Relaxed surfaces of GaRh2Fe3 (P4/mmm)

Miller indices refer to the conventional cell with roughly a = 3.0 Å, c = 8.9 Å. A slab's termination, or an adsorbate's site, needn't be the most stable one. Unless it was free, the lattice is the bulk crystal's, which may come from another functional.

A (110) slab (15 Fe, 5 Ga and 10 Rh atoms, net moment 49 μB), relaxed in r2SCAN:
30
Lattice="4.1595 0 0 0 8.9135 0 0 0 22.6591" pbc="T T F"
Ga 0 0 6.906
Rh 2.08 1.509 7.244
Fe 0 3.024 7.195
Fe 2.08 4.457 7.233
Fe 0 5.89 7.195
Rh 2.08 7.404 7.244
Ga 2.08 0 9.233
Fe 0 4.457 9.23
Rh 0 1.519 9.256
Fe 2.08 3.042 9.254
Fe 2.08 5.871 9.254
Rh 0 7.395 9.256
Ga 0 0 11.33
Rh 2.08 1.512 11.33
Fe 0 3.046 11.33
Fe 2.08 4.457 11.33
Fe 0 5.868 11.33
Rh 2.08 7.402 11.33
Ga 2.08 0 13.426
Rh 0 1.519 13.403
Fe 2.08 3.042 13.405
Fe 0 4.457 13.429
Fe 2.08 5.871 13.405
Rh 0 7.395 13.403
Rh 2.08 1.509 15.415
Fe 2.08 4.457 15.426
Rh 2.08 7.404 15.415
Fe 0 3.024 15.464
Fe 0 5.89 15.464
Ga 0 0 15.753

A (110) slab with O added as an adsorbate (30 Fe, 10 Ga, 1 O and 20 Rh atoms, net moment 99 μB), relaxed in r2SCAN with the first 36 atoms held:
61
Lattice="8.3191 0 0 0 8.9135 0 0 0 22.6591" pbc="T T F"
Ga 0 0 5.656
Ga 4.16 0 5.656
Fe 0 3.024 5.945
Fe 4.16 3.024 5.945
Fe 0 5.89 5.945
Fe 4.16 5.89 5.945
Rh 2.08 1.509 5.994
Rh 6.239 1.509 5.994
Fe 2.08 4.457 5.983
Fe 6.239 4.457 5.983
Rh 2.08 7.404 5.994
Rh 6.239 7.404 5.994
Ga 2.08 0 7.983
Ga 6.239 0 7.983
Rh 0 1.519 8.006
Rh 4.16 1.519 8.006
Fe 2.08 3.042 8.004
Fe 6.239 3.042 8.004
Fe 0 4.457 7.98
Fe 4.16 4.457 7.98
Fe 2.08 5.871 8.004
Fe 6.239 5.871 8.004
Rh 0 7.395 8.006
Rh 4.16 7.395 8.006
Ga 0 0 10.08
Ga 4.16 0 10.08
Rh 2.08 1.512 10.08
Rh 6.239 1.512 10.08
Fe 0 3.046 10.08
Fe 4.16 3.046 10.08
Fe 2.08 4.457 10.08
Fe 6.239 4.457 10.08
Fe 0 5.868 10.08
Fe 4.16 5.868 10.08
Rh 2.08 7.402 10.08
Rh 6.239 7.402 10.08
Rh 0 1.508 12.141
Rh 0 7.406 12.141
Ga 2.089 0 12.163
Ga 6.23 0 12.163
Rh 4.16 1.529 12.15
Fe 2.074 3.05 12.168
Fe 6.245 3.05 12.168
Fe 0 4.457 12.157
Fe 4.16 4.457 12.197
Fe 2.074 5.864 12.168
Fe 6.245 5.864 12.168
Rh 4.16 7.385 12.15
Rh 2.104 1.491 14.154
Rh 6.215 1.491 14.154
Fe 0 2.887 14.248
Fe 4.16 3.053 14.216
Fe 4.16 5.86 14.216
Fe 0 6.027 14.248
Rh 2.104 7.423 14.154
Rh 6.215 7.423 14.154
Fe 2.024 4.457 14.292
Fe 6.295 4.457 14.292
Ga 0 0 14.47
Ga 4.16 0 14.514
O 0 4.457 15.265

A (110) slab (30 Fe, 10 Ga and 20 Rh atoms, net moment 98.5 μB), relaxed in r2SCAN with the first 36 atoms held:
60
Lattice="8.3191 0 0 0 8.9135 0 0 0 22.6591" pbc="T T F"
Ga 0 0 5.656
Ga 4.16 0 5.656
Fe 0 3.024 5.945
Fe 4.16 3.024 5.945
Fe 0 5.89 5.945
Fe 4.16 5.89 5.945
Rh 2.08 1.509 5.994
Rh 6.239 1.509 5.994
Fe 2.08 4.457 5.983
Fe 6.239 4.457 5.983
Rh 2.08 7.404 5.994
Rh 6.239 7.404 5.994
Ga 2.08 0 7.983
Ga 6.239 0 7.983
Rh 0 1.519 8.006
Rh 4.16 1.519 8.006
Fe 2.08 3.042 8.004
Fe 6.239 3.042 8.004
Fe 0 4.457 7.98
Fe 4.16 4.457 7.98
Fe 2.08 5.871 8.004
Fe 6.239 5.871 8.004
Rh 0 7.395 8.006
Rh 4.16 7.395 8.006
Ga 0 0 10.08
Ga 4.16 0 10.08
Rh 2.08 1.512 10.08
Rh 6.239 1.512 10.08
Fe 0 3.046 10.08
Fe 4.16 3.046 10.08
Fe 2.08 4.457 10.08
Fe 6.239 4.457 10.08
Fe 0 5.868 10.08
Fe 4.16 5.868 10.08
Rh 2.08 7.402 10.08
Rh 6.239 7.402 10.08
Ga 2.077 0 12.175
Ga 6.237 0 12.178
Rh 4.157 1.52 12.152
Rh 8.316 1.52 12.154
Fe 2.078 3.042 12.156
Fe 6.236 3.042 12.156
Fe 0 4.457 12.178
Fe 4.156 4.457 12.179
Fe 2.078 5.872 12.156
Fe 6.236 5.871 12.156
Rh 4.157 7.394 12.152
Rh 8.316 7.393 12.154
Rh 2.075 1.506 14.166
Rh 6.233 1.508 14.167
Fe 4.152 3.017 14.215
Fe 8.315 3.022 14.211
Fe 2.074 4.457 14.187
Fe 6.231 4.457 14.172
Fe 4.152 5.896 14.215
Fe 8.315 5.891 14.211
Rh 2.075 7.407 14.166
Rh 6.233 7.405 14.167
Ga 4.154 0 14.51
Ga 8.313 0 14.506
